Relaxed structures from a DFT study of interstitial H in amorphous InGaZnO4 (cooled at 3 K/ps)

They can include metastable forms and reference structures, such as a clean host or a free molecule. Learned potentials proposed many of the starting structures, and made any amorphous part.

A periodic cell (24 Ga, 1 H, 24 In, 96 O and 24 Zn atoms, charge +1), relaxed in r2SCAN:
169
Lattice="12.9457 0 0 0 12.9457 0 0 0 12.9457" pbc="T T T"
O 2.943 3.004 0.001
O 2.238 6.343 0.039
Zn 1.064 2.475 0.096
Zn 3.385 7.88 0.168
In 11.154 8.422 0.172
O 8.264 0.056 0.384
O 5.245 7.849 0.401
O 12.392 6.637 0.541
Ga 4.583 12.551 0.591
O 9.503 7.427 0.817
In 2.319 10.497 0.826
Ga 11.992 4.801 0.899
Ga 9.92 0.628 1.021
O 5.071 4.45 0.956
Zn 12.385 11.452 1.023
Zn 7.355 1.685 1.316
O 12.371 9.504 1.428
In 6.303 5.997 1.548
O 7.692 10.047 1.453
O 4.378 10.811 1.526
In 4.289 2.512 1.623
Ga 9.42 3.791 1.623
Zn 5.839 9.391 1.619
O 0.896 1.924 1.934
O 2.39 8.592 1.888
O 10.971 12.393 1.885
In 1.12 6.79 1.964
Ga 8.654 8.559 1.951
O 3.829 0.489 2.084
O 7.89 4.628 2.133
O 0.593 4.8 2.068
O 1.197 11.685 2.063
O 9.228 1.972 2.242
O 10.959 4.363 2.408
O 7.103 7.698 2.407
Zn 1.957 0.491 2.575
O 6.112 2.067 2.682
Ga 1.191 3.371 3.006
O 2.973 6.295 3.065
O 3.082 3.45 3.157
O 9.986 9.054 3.226
Ga 11.92 9.138 3.158
O 12.842 7.598 3.524
Ga 3.267 8.081 3.474
O 4.898 8.896 3.52
Zn 4.503 10.906 3.538
O 5.647 5.686 3.644
Zn 11.096 12.125 3.733
Ga 3.923 4.946 3.859
Ga 5.858 0.879 4.036
Zn 1.088 11.324 4.021
O 5.928 12.007 4.149
In 7.673 4.714 4.165
O 12.265 10.618 4.187
Zn 9.315 1.716 4.284
Zn 11.377 4.38 4.295
In 6.467 7.685 4.406
O 0.106 3.334 4.525
O 1.343 0.303 4.589
O 8.401 6.627 4.6
O 2.933 10.97 4.738
Ga 9.295 9.675 4.827
O 9.46 3.6 4.904
O 9.444 11.528 4.926
O 11.041 0.744 5.017
O 7.542 1.055 5.037
O 4.351 1.33 5.025
O 2.36 8.017 5.043
O 7.477 9.486 5.071
O 11.374 5.998 5.44
Zn 7.395 11.818 5.383
In 0.446 7.064 5.465
In 0.154 1.656 5.686
O 3.894 4.474 5.665
O 6.753 4.094 5.839
Ga 9.735 6.778 5.823
In 3.025 12.838 5.934
Ga 3.872 2.706 6.191
O 9.963 8.601 6.17
In 2.26 9.599 6.333
Ga 10.333 12.468 6.312
Zn 6.9 2.232 6.435
O 5.99 7.353 6.401
O 2.291 1.925 6.817
Ga 9.353 3.845 6.779
In 5.469 5.393 6.833
O 0.775 5.55 6.837
O 0.359 8.676 6.799
In 7.106 9.103 7.136
O 11.401 11.224 7.098
O 9.107 5.646 7.195
O 7.659 11.314 7.246
O 1.821 11.482 7.18
O 11.116 3.582 7.253
Zn 11.847 5.365 7.397
O 5.234 2.448 7.463
In 11.425 9.171 7.636
O 9.826 0.602 7.675
O 12.816 1.101 7.725
O 4.306 12.681 7.701
O 8.208 2.806 7.774
O 2.941 8.583 8.033
O 11.356 7.085 8.229
O 5.515 9.833 8.191
Zn 6.052 11.704 8.214
Zn 11.08 1.984 8.324
O 3.917 5.427 8.333
In 12.941 11.951 8.315
In 1.885 5.444 8.508
O 6.5 5.167 8.825
O 7.924 8.149 8.755
Zn 3.052 11.564 8.773
Ga 4.918 1.268 8.891
In 1.584 1.786 8.92
Zn 1.202 8.533 8.917
In 8.43 6.145 9.101
Ga 4.356 8.837 9.153
O 0.039 10.011 9.178
Ga 7.296 3.388 9.25
O 1.012 3.742 9.436
In 9.288 12.502 9.353
O 10.392 9.308 9.541
O 1.599 12.604 9.617
O 3.422 1.778 9.812
Ga 4.938 5.629 9.818
O 5.77 12.767 9.839
O 1.681 6.951 9.901
Ga 11.143 7.298 10.03
O 11.385 12.385 9.972
O 6.045 2.408 10.118
Ga 8.628 9.178 10.143
O 3.658 10.279 10.139
O 11.292 2.606 10.176
O 8.58 4.3 10.219
O 5.088 7.462 10.297
O 8.619 1.185 10.44
O 8.301 11.055 10.37
O 12.056 5.688 10.505
Ga 12.509 3.922 10.61
O 9.44 7.047 10.729
In 11.739 10.443 10.876
Zn 4.877 11.397 11.007
Zn 11.823 0.878 11.236
O 4.639 4.587 11.259
O 12.194 8.28 11.278
Zn 4.064 2.503 11.429
H 2.717 9.6 11.363
In 6.858 0.838 11.508
O 0.765 1.328 11.494
In 9.513 2.85 11.471
Ga 1.529 12.603 11.486
O 7.463 8.978 11.598
In 0.636 6.66 11.659
Ga 6.267 7.657 11.8
O 2.303 9.158 12.147
O 0.245 11.439 12.181
Zn 6.328 4.117 12.259
O 12.927 3.989 12.419
O 7.05 6.033 12.365
Zn 9.045 6.075 12.395
O 10.243 10.235 12.396
O 6.034 11.808 12.432
O 3.084 12.098 12.37
O 7.643 2.774 12.641
In 8.138 10.933 12.579
O 10.747 1.563 12.667
O 5.176 1.348 12.787
O 10.057 4.452 12.915
Zn 3.414 4.877 12.868

A periodic cell (24 Ga, 24 In, 96 O and 24 Zn atoms), relaxed in r2SCAN:
168
Lattice="12.9457 0 0 0 12.9457 0 0 0 12.9457" pbc="T T T"
Zn 3.466 4.873 0.043
O 2.287 6.308 0.103
Zn 3.372 7.93 0.054
In 11.127 8.391 0.122
O 5.459 1.152 0.173
O 8.22 12.931 0.223
Zn 1.028 2.414 0.282
O 5.226 7.844 0.335
O 12.426 6.638 0.51
Ga 4.627 12.431 0.661
O 9.488 7.404 0.807
In 2.228 10.417 0.778
O 5.143 4.337 0.853
Ga 9.807 0.569 0.976
Ga 12.01 4.83 0.964
Zn 12.354 11.461 0.988
Zn 7.207 1.761 1.255
O 12.311 9.513 1.372
O 7.651 10.01 1.444
In 6.343 5.903 1.463
In 4.285 2.435 1.558
Ga 9.425 3.735 1.612
Zn 5.799 9.331 1.609
O 4.329 10.743 1.556
O 10.896 12.36 1.835
Ga 8.632 8.536 1.941
O 2.407 8.589 1.942
In 1.168 6.811 1.956
O 1.168 11.669 2.023
O 3.787 0.441 2.1
O 0.857 1.923 2.107
O 7.921 4.601 2.121
O 9.146 1.914 2.199
O 0.575 4.85 2.177
O 10.957 4.296 2.418
O 7.089 7.633 2.351
Zn 1.941 0.454 2.602
O 6.086 2.159 2.762
Ga 1.227 3.418 3.08
O 3.115 3.457 3.102
O 3.006 6.284 3.098
Ga 11.873 9.146 3.101
O 9.951 9.051 3.216
O 12.77 7.589 3.427
Ga 3.281 8.07 3.518
O 4.921 8.871 3.539
O 5.692 5.645 3.573
Zn 4.498 10.869 3.56
Zn 11.064 12.12 3.684
Ga 3.979 4.923 3.842
Ga 5.851 0.879 4.021
Zn 1.087 11.268 3.985
In 7.683 4.701 4.147
O 12.239 10.624 4.118
O 5.921 12.002 4.145
Zn 9.277 1.693 4.265
Zn 11.38 4.348 4.297
In 6.501 7.655 4.371
O 1.33 0.24 4.586
O 0.139 3.373 4.602
O 8.436 6.614 4.578
O 2.914 10.932 4.744
O 9.486 3.57 4.884
Ga 9.32 9.651 4.855
O 9.464 11.51 4.944
O 11.05 0.729 4.98
O 7.534 1.034 5.034
O 4.351 1.327 5.02
O 2.307 8.023 5.045
O 7.497 9.477 5.072
O 11.375 5.961 5.446
In 0.358 7.084 5.354
Zn 7.407 11.831 5.388
In 0.135 1.608 5.626
O 3.957 4.468 5.642
O 6.796 4.12 5.846
Ga 9.741 6.767 5.844
In 3.047 12.815 5.889
Ga 3.879 2.715 6.176
O 10.012 8.579 6.181
Ga 10.411 12.434 6.3
Zn 6.86 2.258 6.399
O 6.007 7.357 6.36
In 2.137 9.602 6.375
O 0.246 8.73 6.604
O 2.281 1.916 6.72
Ga 9.408 3.842 6.757
In 5.511 5.391 6.885
O 0.853 5.716 6.86
In 7.096 9.088 7.127
O 11.495 11.202 7.08
O 9.116 5.621 7.19
O 1.817 11.516 7.186
O 11.167 3.589 7.276
O 7.662 11.34 7.261
Zn 11.957 5.349 7.397
O 5.222 2.475 7.463
O 8.288 2.697 7.644
O 9.913 0.56 7.674
O 12.825 1.102 7.688
In 11.501 9.13 7.708
O 4.348 12.722 7.658
O 3.091 8.442 7.843
In 2.091 6.603 8.171
Zn 6.062 11.748 8.241
O 3.86 5.549 8.275
O 11.378 7.047 8.26
O 5.593 9.861 8.288
Zn 11.119 1.983 8.353
In -0.001 11.957 8.363
O 7.983 8.127 8.711
Zn 3.064 11.733 8.725
In 1.615 1.81 8.753
O 6.448 5.314 8.84
Ga 4.962 1.372 8.962
In 8.364 6.066 9.099
Ga 4.358 8.846 9.099
O 0.161 10.058 9.307
In 9.299 12.421 9.292
Ga 7.731 2.815 9.357
O 10.304 9.631 9.394
O 1.576 12.676 9.645
O 3.399 1.731 9.776
Ga 4.889 5.699 9.765
O 1.357 3.524 9.908
O 5.69 12.78 9.881
Ga 8.61 9.251 10.037
O 3.481 10.276 9.982
O 11.359 12.423 9.992
O 6.126 2.441 10.136
O 8.712 4.178 10.098
Ga 11.243 7.002 10.058
O 1.89 7.348 10.053
O 11.39 2.609 10.207
O 8.571 1.271 10.256
O 5.045 7.531 10.3
Zn 1.668 9.316 10.288
O 8.179 11.108 10.346
O 12.391 5.612 10.487
Ga 12.702 3.821 10.745
O 9.524 6.885 10.675
In 11.662 10.452 10.859
Zn 3.082 3.148 10.981
Zn 4.668 11.397 11.009
O 4.462 4.636 11.171
O 12.095 8.238 11.201
Zn 11.842 0.869 11.269
In 6.832 0.759 11.522
In 9.603 2.903 11.528
Ga 1.534 12.579 11.519
O 7.563 8.887 11.55
In 0.766 6.819 11.686
Ga 6.271 7.647 11.749
O 0.719 1.219 11.766
Zn 6.2 3.958 11.991
O 1.998 9.003 12.209
O 0.25 11.359 12.157
O 7.003 5.975 12.257
O 3.113 12.028 12.347
Zn 8.989 6.072 12.386
O 10.18 10.195 12.353
O 5.951 11.607 12.379
In 8.059 10.851 12.539
O 7.657 2.774 12.558
O 12.836 3.851 12.58
O 10.682 1.512 12.659
O 2.891 2.996 12.925
O 10.043 4.484 12.936

A periodic cell (24 Ga, 24 In, 96 O and 24 Zn atoms), relaxed in HSE06:
168
Lattice="12.9457 0 0 0 12.9457 0 0 0 12.9457" pbc="T T T"
Zn 3.475 4.878 0.025
O 2.28 6.306 0.107
Zn 3.363 7.924 0.071
In 11.133 8.399 0.122
O 5.451 1.15 0.153
O 8.22 12.922 0.213
Zn 1.041 2.427 0.277
O 5.224 7.873 0.324
O 12.437 6.64 0.525
Ga 4.618 12.438 0.65
O 9.497 7.42 0.79
In 2.252 10.418 0.793
O 5.146 4.352 0.857
Ga 9.801 0.566 0.971
Ga 12.025 4.835 0.979
Zn 12.355 11.449 0.996
Zn 7.204 1.741 1.242
O 12.289 9.507 1.385
O 7.653 9.99 1.413
In 4.284 2.438 1.544
In 6.367 5.886 1.48
Ga 9.429 3.735 1.62
Zn 5.795 9.341 1.597
O 4.324 10.757 1.559
O 10.901 12.377 1.836
Ga 8.634 8.532 1.935
In 1.172 6.809 1.97
O 2.409 8.581 1.951
O 1.176 11.653 2.023
O 3.765 0.458 2.06
O 0.873 1.936 2.103
O 9.146 1.915 2.191
O 7.928 4.59 2.154
O 0.578 4.856 2.197
O 10.96 4.301 2.414
O 7.103 7.616 2.352
Zn 1.93 0.451 2.593
O 6.068 2.131 2.737
Ga 1.238 3.418 3.086
O 3.124 3.47 3.091
O 2.996 6.288 3.132
Ga 11.866 9.138 3.109
O 9.945 9.045 3.217
O 12.785 7.596 3.441
Ga 3.28 8.072 3.528
O 4.923 8.866 3.531
O 5.695 5.646 3.573
Zn 4.496 10.864 3.57
Zn 11.047 12.107 3.686
Ga 3.984 4.925 3.846
Ga 5.846 0.879 4.018
Zn 1.086 11.266 3.987
O 12.237 10.621 4.11
O 5.931 12.005 4.105
In 7.698 4.72 4.171
Zn 9.267 1.7 4.262
Zn 11.397 4.351 4.294
In 6.504 7.654 4.359
O 1.329 0.235 4.59
O 0.142 3.344 4.599
O 8.441 6.616 4.598
O 2.916 10.938 4.765
O 9.488 3.573 4.893
Ga 9.321 9.638 4.862
O 11.044 0.713 4.995
O 7.522 1.046 5.022
O 4.343 1.307 5.016
O 2.303 8.055 5.049
O 9.466 11.495 4.958
O 7.506 9.444 5.068
O 11.392 5.966 5.442
In 0.365 7.114 5.367
Zn 7.399 11.818 5.357
In 0.128 1.586 5.616
O 3.97 4.451 5.639
O 6.792 4.141 5.85
Ga 9.76 6.767 5.847
In 3.035 12.814 5.897
Ga 3.885 2.698 6.172
O 10.047 8.573 6.167
O 5.987 7.359 6.332
Ga 10.406 12.424 6.315
Zn 6.877 2.278 6.396
In 2.136 9.607 6.393
O 0.244 8.758 6.601
O 2.287 1.909 6.719
Ga 9.429 3.847 6.763
In 5.501 5.406 6.875
O 0.87 5.756 6.864
In 7.062 9.084 7.115
O 11.485 11.202 7.111
O 9.142 5.624 7.195
O 7.598 11.3 7.21
O 1.803 11.514 7.189
O 11.178 3.597 7.284
O 5.228 2.441 7.445
Zn 11.977 5.358 7.389
O 8.303 2.708 7.644
O 9.912 0.545 7.694
O 12.832 1.096 7.675
In 11.504 9.128 7.711
O 4.329 12.707 7.655
O 3.078 8.447 7.857
In 2.098 6.611 8.19
Zn 6.038 11.725 8.232
O 3.865 5.567 8.274
O 11.412 7.053 8.267
O 5.589 9.833 8.311
Zn 11.136 1.988 8.35
In 12.943 11.954 8.372
In 1.615 1.809 8.739
O 8.002 8.133 8.672
Zn 3.042 11.735 8.73
O 6.448 5.346 8.82
Ga 4.96 1.355 8.947
In 8.365 6.069 9.083
Ga 4.343 8.842 9.117
O 0.159 10.072 9.326
In 9.333 12.468 9.349
Ga 7.73 2.811 9.352
O 10.33 9.576 9.415
O 1.561 12.69 9.648
O 3.397 1.736 9.745
Ga 4.899 5.706 9.758
O 1.339 3.496 9.909
O 5.688 12.772 9.873
Ga 8.609 9.257 10.003
O 3.474 10.279 9.983
O 11.368 12.425 10.009
O 6.125 2.419 10.107
O 8.685 4.177 10.102
Ga 11.25 7.01 10.058
O 1.878 7.346 10.067
O 11.378 2.619 10.214
O 8.561 1.28 10.27
O 5.043 7.529 10.308
Zn 1.661 9.316 10.311
O 8.217 11.113 10.328
O 12.395 5.615 10.502
O 9.529 6.853 10.65
Ga 12.694 3.824 10.752
In 11.657 10.449 10.862
Zn 3.09 3.137 10.965
Zn 4.664 11.404 11.011
O 4.473 4.634 11.155
O 12.099 8.228 11.218
Zn 11.845 0.888 11.285
In 6.814 0.768 11.514
In 9.584 2.914 11.532
O 7.559 8.895 11.51
Ga 1.519 12.567 11.523
In 0.759 6.813 11.697
O 0.718 1.204 11.793
Ga 6.272 7.659 11.756
Zn 6.203 3.978 12.005
O 2.008 9.024 12.23
O 0.229 11.362 12.153
O 7.002 5.994 12.281
O 3.104 12.023 12.343
Zn 8.995 6.079 12.376
O 10.185 10.198 12.352
O 5.951 11.607 12.378
O 7.639 2.767 12.547
In 8.061 10.847 12.521
O 10.649 1.514 12.645
O 12.823 3.851 12.587
O 2.903 3.007 12.912
O 10.017 4.475 12.941

A periodic cell (24 Ga, 1 H, 24 In, 96 O and 24 Zn atoms, charge +1), relaxed in r2SCAN:
169
Lattice="12.9457 0 0 0 12.9457 0 0 0 12.9457" pbc="T T T"
Zn 1.061 2.514 0.075
O 2.224 6.351 0.052
Zn 3.362 7.892 0.15
In 11.156 8.421 0.153
O 8.265 0.068 0.369
O 5.228 7.857 0.393
O 12.359 6.631 0.556
Ga 4.575 12.57 0.578
O 9.498 7.438 0.808
In 2.34 10.514 0.845
O 5.07 4.46 0.947
Ga 11.965 4.796 0.907
Ga 9.918 0.647 1.008
Zn 12.389 11.46 1.02
Zn 7.345 1.688 1.31
O 12.36 9.513 1.411
O 7.691 10.058 1.45
In 6.291 6.013 1.544
O 4.39 10.834 1.529
In 4.281 2.526 1.616
Ga 9.398 3.795 1.614
Zn 5.835 9.398 1.618
O 0.887 1.94 1.908
O 2.389 8.605 1.891
Ga 8.653 8.567 1.945
O 10.962 12.402 1.863
In 1.118 6.792 1.957
O 3.814 0.508 2.069
O 7.877 4.642 2.127
O 0.577 4.8 2.055
O 1.192 11.694 2.06
O 9.215 1.976 2.236
O 10.94 4.348 2.411
O 7.096 7.711 2.4
Zn 1.941 0.504 2.561
O 6.102 2.07 2.676
Ga 1.181 3.376 2.998
O 3.071 3.462 3.148
O 2.956 6.304 3.068
Ga 11.918 9.152 3.147
O 9.983 9.054 3.225
O 12.848 7.611 3.495
Ga 3.254 8.09 3.489
O 4.89 8.902 3.511
O 5.635 5.699 3.64
Zn 4.492 10.905 3.552
Zn 11.079 12.149 3.713
Ga 3.91 4.957 3.858
Ga 5.851 0.886 4.033
Zn 1.078 11.326 4.025
In 7.664 4.728 4.159
O 12.245 10.648 4.154
O 5.912 12.016 4.158
Zn 9.306 1.727 4.283
Zn 11.362 4.382 4.297
In 6.458 7.7 4.401
O 0.1 3.341 4.519
O 1.339 0.312 4.577
O 8.392 6.639 4.594
O 2.911 10.958 4.746
Ga 9.29 9.684 4.821
O 9.447 3.61 4.904
O 9.439 11.539 4.919
O 11.036 0.756 5.008
O 7.534 1.064 5.034
O 4.343 1.336 5.022
O 2.402 7.991 5.087
O 7.466 9.508 5.055
O 11.36 6.009 5.425
In 0.44 7.072 5.434
Zn 7.393 11.821 5.375
In 0.155 1.664 5.68
O 3.889 4.477 5.662
O 6.75 4.107 5.836
Ga 9.725 6.794 5.819
In 3.019 12.833 5.92
Ga 3.866 2.71 6.188
O 9.909 8.617 6.193
Ga 10.332 12.478 6.302
Zn 6.9 2.244 6.431
O 6.004 7.357 6.4
In 2.2 9.584 6.371
O 0.254 8.785 6.572
O 2.286 1.926 6.811
Ga 9.344 3.863 6.779
In 5.46 5.404 6.824
O 0.77 5.581 6.831
In 7.13 9.111 7.125
O 11.387 11.243 7.118
O 11.108 3.596 7.248
O 9.106 5.665 7.2
O 7.667 11.322 7.248
O 1.819 11.496 7.189
Zn 11.841 5.378 7.385
O 5.232 2.464 7.461
In 11.447 9.176 7.609
O 9.806 0.618 7.655
O 12.811 1.115 7.72
O 4.305 12.701 7.691
O 8.2 2.825 7.776
O 2.859 8.584 8.108
O 5.466 9.838 8.083
O 11.385 7.107 8.207
Zn 6.03 11.708 8.166
Zn 11.068 1.987 8.304
O 3.905 5.466 8.323
In 12.939 11.967 8.316
In 1.871 5.503 8.503
O 6.487 5.181 8.82
O 7.898 8.168 8.773
Zn 3.052 11.599 8.772
Ga 4.924 1.28 8.884
In 1.586 1.805 8.91
In 8.415 6.164 9.102
Ga 4.366 8.848 9.116
Ga 7.282 3.411 9.246
O 0.057 10.011 9.179
Zn 1.295 8.615 9.264
In 9.265 12.506 9.324
O 1.014 3.764 9.413
O 10.404 9.305 9.527
O 1.591 12.62 9.621
O 3.423 1.775 9.81
Ga 4.925 5.653 9.809
O 5.803 12.779 9.808
O 1.706 6.91 10.003
Ga 11.145 7.319 10.004
O 11.369 12.387 9.954
O 6.04 2.424 10.121
O 3.7 10.306 10.114
O 11.279 2.597 10.161
O 8.564 4.32 10.224
Ga 8.643 9.178 10.156
O 5.09 7.487 10.279
O 8.623 1.191 10.434
O 12.004 5.666 10.448
O 8.308 11.056 10.366
Ga 12.496 3.91 10.566
O 9.439 7.074 10.721
In 11.725 10.451 10.867
Zn 4.928 11.409 10.977
Zn 11.809 0.868 11.228
O 4.637 4.609 11.251
O 12.221 8.257 11.266
Zn 4.069 2.523 11.417
H 2.819 9.681 11.381
In 6.864 0.854 11.503
O 0.749 1.359 11.48
In 9.508 2.862 11.459
Ga 1.518 12.632 11.49
O 7.45 8.996 11.598
In 0.573 6.522 11.69
Ga 6.257 7.673 11.796
O 2.351 9.223 12.126
O 0.207 11.482 12.16
Zn 6.331 4.133 12.252
O 0.003 4.065 12.38
O 7.046 6.05 12.358
Zn 9.041 6.089 12.385
O 10.226 10.214 12.368
O 6.036 11.83 12.425
O 3.067 12.12 12.376
O 7.647 2.79 12.642
In 8.135 10.942 12.575
O 10.752 1.588 12.661
O 5.178 1.363 12.778
O 2.942 3.024 12.932
O 10.058 4.462 12.912
Zn 3.418 4.899 12.862

A periodic cell (24 Ga, 1 H, 24 In, 96 O and 24 Zn atoms, charge +1), relaxed in HSE06:
169
Lattice="12.9457 0 0 0 12.9457 0 0 0 12.9457" pbc="T T T"
O 2.227 6.358 0.031
Zn 1.066 2.494 0.101
Zn 3.373 7.894 0.173
In 11.155 8.439 0.162
O 8.272 0.049 0.384
O 5.239 7.869 0.388
O 12.398 6.65 0.544
Ga 4.572 12.576 0.57
O 9.509 7.451 0.8
In 2.351 10.516 0.842
Ga 11.997 4.818 0.904
Ga 9.918 0.635 1.016
O 5.073 4.472 0.95
Zn 12.386 11.448 1.023
Zn 7.362 1.682 1.303
O 12.34 9.506 1.434
O 7.69 10.036 1.415
O 4.384 10.836 1.526
In 4.283 2.529 1.602
Ga 9.418 3.803 1.622
In 6.317 5.996 1.551
Zn 5.833 9.4 1.606
O 0.9 1.949 1.94
O 2.386 8.601 1.894
Ga 8.653 8.565 1.941
O 10.982 12.42 1.883
O 3.807 0.518 2.043
In 1.117 6.802 1.969
O 0.587 4.822 2.083
O 1.205 11.682 2.056
O 9.226 1.985 2.231
O 7.892 4.632 2.153
O 10.957 4.375 2.399
O 7.11 7.694 2.403
Zn 1.943 0.501 2.561
O 6.09 2.046 2.647
Ga 1.196 3.391 3.009
O 3.087 3.473 3.138
O 2.957 6.313 3.089
O 9.973 9.061 3.226
Ga 11.907 9.137 3.161
O 12.85 7.611 3.531
Ga 3.259 8.095 3.481
O 4.894 8.899 3.513
Zn 4.503 10.908 3.547
O 5.645 5.701 3.632
Zn 11.077 12.121 3.73
Ga 3.924 4.961 3.851
Ga 5.849 0.887 4.021
Zn 1.086 11.33 4.015
O 5.934 12.02 4.116
In 7.681 4.743 4.176
O 12.261 10.622 4.172
Zn 9.302 1.735 4.279
Zn 11.386 4.395 4.286
In 6.466 7.691 4.392
O 0.106 3.324 4.523
O 1.338 0.304 4.587
O 8.401 6.639 4.614
Ga 9.292 9.673 4.833
O 2.932 10.982 4.754
O 9.452 3.616 4.909
O 9.442 11.524 4.938
O 11.029 0.741 5.024
O 7.525 1.078 5.019
O 4.34 1.322 5.013
O 2.347 8.057 5.045
O 7.481 9.464 5.071
O 11.38 6.012 5.433
Zn 7.391 11.826 5.355
In 0.45 7.095 5.472
In 0.14 1.642 5.661
O 3.899 4.471 5.651
O 6.738 4.13 5.83
Ga 9.746 6.792 5.823
In 3.009 12.846 5.934
Ga 3.871 2.704 6.171
O 9.999 8.607 6.153
In 2.249 9.618 6.346
Ga 10.33 12.47 6.322
Zn 6.901 2.266 6.418
O 5.966 7.359 6.374
O 2.29 1.929 6.797
Ga 9.363 3.868 6.781
In 5.447 5.411 6.821
O 0.788 5.591 6.842
O 0.353 8.699 6.798
In 7.064 9.111 7.124
O 11.404 11.233 7.104
O 9.127 5.666 7.201
O 7.599 11.296 7.203
O 1.803 11.496 7.178
O 11.113 3.601 7.26
O 5.226 2.44 7.438
Zn 11.856 5.384 7.384
In 11.423 9.186 7.64
O 9.824 0.59 7.693
O 12.818 1.108 7.701
O 4.28 12.691 7.695
O 8.206 2.834 7.757
O 2.924 8.623 8.046
O 11.389 7.109 8.234
O 5.502 9.826 8.208
Zn 6.018 11.706 8.192
Zn 11.087 1.996 8.316
O 3.904 5.449 8.327
In 12.933 11.962 8.319
In 1.876 5.445 8.516
O 7.933 8.165 8.717
O 6.489 5.185 8.808
Zn 3.027 11.581 8.775
Ga 4.907 1.282 8.874
In 1.586 1.799 8.879
Zn 1.178 8.533 8.911
In 8.41 6.158 9.086
Ga 7.289 3.403 9.232
Ga 4.334 8.853 9.17
O 0.025 10.028 9.18
O 1.001 3.739 9.426
In 9.31 12.539 9.397
O 10.387 9.312 9.538
O 1.577 12.635 9.614
O 3.409 1.802 9.781
Ga 4.934 5.644 9.804
O 5.764 12.787 9.817
O 1.654 6.946 9.897
Ga 11.138 7.298 10.026
O 11.385 12.398 9.978
O 6.039 2.42 10.086
Ga 8.618 9.199 10.11
O 3.654 10.303 10.145
O 11.281 2.621 10.178
O 8.558 4.311 10.209
O 5.081 7.471 10.296
O 8.317 11.074 10.362
O 8.6 1.204 10.45
O 12.058 5.691 10.511
Ga 12.504 3.926 10.612
O 9.432 7.034 10.698
In 11.727 10.45 10.869
Zn 4.883 11.427 10.992
Zn 11.824 0.901 11.247
O 4.639 4.601 11.241
O 12.182 8.279 11.278
Zn 4.04 2.52 11.408
H 2.739 9.644 11.382
In 6.834 0.865 11.49
O 0.758 1.326 11.525
In 9.493 2.867 11.468
Ga 1.509 12.605 11.485
O 7.452 8.992 11.559
In 0.621 6.665 11.659
Ga 6.264 7.673 11.799
O 2.325 9.204 12.161
O 0.213 11.454 12.165
Zn 6.324 4.137 12.255
O 12.911 3.998 12.423
O 7.045 6.055 12.374
Zn 9.043 6.092 12.382
O 10.241 10.241 12.381
O 6.033 11.841 12.423
O 3.067 12.11 12.368
O 7.623 2.774 12.626
In 8.14 10.944 12.563
O 10.716 1.575 12.655
O 5.155 1.366 12.75
O 2.942 3.031 12.94
O 10.033 4.457 12.913
Zn 3.421 4.898 12.853
